Relaxed surfaces of MgGaPt4 (I4/mmm)

Miller indices refer to the conventional cell with roughly a = 4.0 Å, c = 22.1 Å. A slab's termination, or an adsorbate's site, needn't be the most stable one. Unless it was free, the lattice is the bulk crystal's, which may come from another functional.

A (001) slab (2 Ga, 2 Mg and 8 Pt atoms), relaxed in r2SCAN:
12
Lattice="4.0126 0 0 0 4.0126 0 0 0 25.5863" pbc="T T F"
Ga 0 0 7.405
Pt 2.006 0 8.946
Pt 0 2.006 8.946
Mg 0 0 10.894
Pt 2.006 2.006 10.882
Pt 2.006 0 12.793
Pt 0 2.006 12.793
Mg 0 0 14.692
Pt 2.006 2.006 14.704
Pt 2.006 0 16.64
Pt 0 2.006 16.64
Ga 0 0 18.181

A (001) slab (2 Ga, 2 Mg and 8 Pt atoms), relaxed in r2SCAN with the first 4 atoms held:
12
Lattice="4.0126 0 0 0 4.0126 0 0 0 23.5221" pbc="T T F"
Pt 0 0 10.97
Mg 2.006 2.006 10.969
Pt 2.006 0 12.997
Pt 0 2.006 12.997
Mg 2.006 2.006 7.059
Pt 0 0 7.231
Pt 2.006 0 9.047
Pt 0 2.006 9.047
Ga 0 0 14.737
Ga 2.006 2.006 14.737
Pt 2.006 0 16.325
Pt 0 2.006 16.325

A (116) slab (10 Ga, 10 Mg and 40 Pt atoms), relaxed in r2SCAN:
60
Lattice="5.6747 0 0 0 14.0907 0 0 0 23.5929" pbc="T T F"
Ga 0 13.566 6.971
Ga 2.837 13.58 7.041
Mg 2.837 4.024 7.179
Pt 1.381 1.603 7.25
Pt 4.293 1.603 7.25
Pt 0 4.025 7.347
Mg 0 8.827 7.302
Pt 1.435 11.402 7.333
Pt 4.24 11.402 7.333
Pt 1.455 6.438 7.426
Pt 4.22 6.438 7.426
Pt 2.837 8.835 7.385
Ga 0 11.764 9.406
Ga 2.837 11.752 9.43
Pt 1.421 13.927 9.427
Pt 4.254 13.927 9.427
Mg 0 2.31 9.523
Pt 2.837 2.294 9.494
Pt 1.434 4.677 9.592
Pt 4.241 4.677 9.592
Mg 2.837 7.096 9.64
Pt 0 7.082 9.683
Pt 1.413 9.563 9.69
Pt 4.261 9.563 9.69
Pt 1.422 12.167 11.602
Pt 4.253 12.167 11.602
Pt 0 0.558 11.733
Mg 2.837 0.566 11.738
Pt 1.419 2.95 11.796
Pt 4.256 2.95 11.796
Ga 0 9.994 11.78
Ga 2.837 9.996 11.813
Mg 0 5.334 11.855
Pt 2.837 5.342 11.86
Pt 1.416 7.823 11.991
Pt 4.259 7.823 11.991
Pt 1.424 10.427 13.903
Pt 4.251 10.427 13.903
Pt 2.837 12.908 13.91
Pt 1.404 1.222 14
Pt 4.271 1.222 14
Mg 0 12.894 13.953
Pt 0 3.606 14.099
Mg 2.837 3.589 14.07
Pt 1.416 6.063 14.166
Pt 4.258 6.063 14.166
Ga 0 8.238 14.163
Ga 2.837 8.226 14.187
Pt 2.837 1.874 16.246
Pt 0 11.155 16.208
Pt 1.382 13.552 16.167
Pt 4.292 13.552 16.167
Pt 1.456 4.297 16.343
Pt 4.219 4.297 16.343
Pt 1.403 8.588 16.259
Pt 4.272 8.588 16.259
Mg 2.837 11.163 16.291
Mg 0 1.875 16.413
Ga 0 6.41 16.552
Ga 2.837 6.424 16.622

A (118) slab (12 Ga, 12 Mg and 48 Pt atoms), relaxed in r2SCAN:
72
Lattice="5.6747 0 0 2.8373 15.9656 0 0 0 26.32" pbc="T T F"
Ga 5.675 12.416 7.115
Pt 4.255 14.367 7.679
Pt 7.095 14.367 7.679
Mg 5.675 0.724 7.833
Pt 2.837 0.71 8.039
Pt 1.379 2.979 8.412
Pt 4.295 2.979 8.412
Mg 2.837 5.309 8.53
Pt 5.675 5.307 8.639
Ga 2.837 9.907 8.796
Pt 1.406 7.768 8.895
Pt 4.268 7.768 8.895
Ga 5.675 9.906 8.85
Pt 4.227 11.983 9.187
Pt 7.122 11.983 9.187
Pt 2.837 14.473 9.923
Mg 5.675 14.492 9.929
Pt 1.4 0.871 10.339
Pt 4.275 0.871 10.339
Pt 2.837 3.212 10.736
Mg 5.675 3.228 10.708
Pt 1.425 5.651 11.024
Pt 4.25 5.651 11.024
Ga 2.837 7.883 11.005
Ga 5.675 7.861 11.018
Pt 4.255 10.051 11.233
Pt 7.095 10.051 11.233
Mg 2.837 12.437 11.686
Pt 5.675 12.426 11.678
Pt 4.255 14.786 12.248
Pt 7.094 14.786 12.248
Mg 2.837 1.171 12.667
Pt 5.675 1.172 12.684
Pt 1.425 3.605 13.124
Pt 4.25 3.605 13.124
Ga 2.837 5.798 13.143
Ga 5.675 5.794 13.177
Pt 4.262 7.986 13.196
Pt 7.087 7.986 13.196
Pt 2.837 10.42 13.636
Mg 5.675 10.421 13.653
Pt 4.255 12.771 14.072
Pt 7.094 12.771 14.072
Mg 2.837 15.12 14.634
Pt 5.675 15.132 14.642
Pt 1.418 1.54 15.086
Pt 4.257 1.54 15.086
Ga 2.837 3.73 15.302
Ga 5.675 3.709 15.315
Pt 1.413 5.941 15.296
Pt 4.262 5.941 15.296
Mg 2.837 8.363 15.612
Pt 5.675 8.38 15.584
Pt 4.237 10.721 15.981
Pt 7.112 10.721 15.981
Pt 2.837 13.084 16.397
Mg 5.675 13.065 16.391
Pt 4.227 15.574 17.133
Pt 7.122 15.574 17.133
Pt 1.431 3.824 17.425
Pt 4.244 3.824 17.425
Ga 2.837 1.685 17.47
Ga 5.675 1.684 17.524
Pt 2.837 6.285 17.681
Mg 5.675 6.283 17.79
Pt 4.217 8.613 17.908
Pt 7.133 8.613 17.908
Pt 5.675 10.881 18.281
Mg 2.837 10.868 18.486
Pt 4.255 13.19 18.641
Pt 7.095 13.19 18.641
Ga 5.675 15.141 19.205

A (114) slab (10 Ga, 10 Mg and 40 Pt atoms), relaxed in r2SCAN with the first 24 atoms held:
60
Lattice="5.6747 0 0 2.8373 12.5816 0 0 0 26.5748" pbc="T T F"
Ga 2.837 4.994 10.95
Ga 5.675 5.028 10.967
Pt 1.419 2.87 11.466
Pt 4.256 2.87 11.466
Mg 2.837 0.419 11.817
Pt 5.675 0.42 11.818
Pt 4.256 10.662 12.225
Pt 7.093 10.662 12.225
Mg 2.837 8.323 12.632
Pt 5.675 8.322 12.632
Pt 1.419 5.873 12.984
Pt 4.256 5.873 12.984
Ga 2.837 3.748 13.499
Ga 5.675 3.715 13.482
Pt 1.419 1.59 13.998
Pt 4.256 1.59 13.998
Mg 2.837 11.721 14.35
Pt 5.675 11.722 14.35
Pt 4.256 9.382 14.757
Pt 7.093 9.382 14.757
Pt 2.837 7.042 15.164
Mg 5.675 7.043 15.165
Pt 1.419 4.593 15.516
Pt 4.256 4.593 15.516
Pt 1.379 0.378 7.374
Pt 4.295 0.378 7.374
Mg 2.837 10.656 7.499
Pt 5.675 10.664 7.673
Pt 4.3 8.372 8.04
Pt 7.049 8.372 8.04
Ga 5.675 6.252 8.133
Ga 2.837 6.299 8.185
Pt 1.436 4.294 8.936
Pt 4.239 4.294 8.936
Pt 2.837 1.823 9.236
Mg 5.675 1.799 9.23
Pt 4.257 11.915 9.776
Pt 7.093 11.915 9.776
Pt 2.837 9.546 10.1
Mg 5.675 9.558 10.145
Pt 4.246 7.127 10.516
Pt 7.104 7.127 10.516
Ga 2.837 2.434 16.098
Ga 5.675 2.443 16.068
Pt 1.41 0.321 16.463
Pt 4.265 0.321 16.463
Mg 5.675 10.462 16.802
Pt 2.837 10.441 16.88
Pt 4.24 7.995 17.354
Pt 7.11 7.995 17.354
Pt 5.675 5.697 17.669
Mg 2.837 5.69 17.79
Pt 1.401 3.212 18.079
Pt 4.274 3.212 18.079
Ga 5.675 1.184 18.82
Ga 2.837 1.219 18.871
Pt 4.28 11.687 18.935
Pt 7.069 11.687 18.935
Pt 5.675 9.383 19.14
Mg 2.837 9.302 19.331
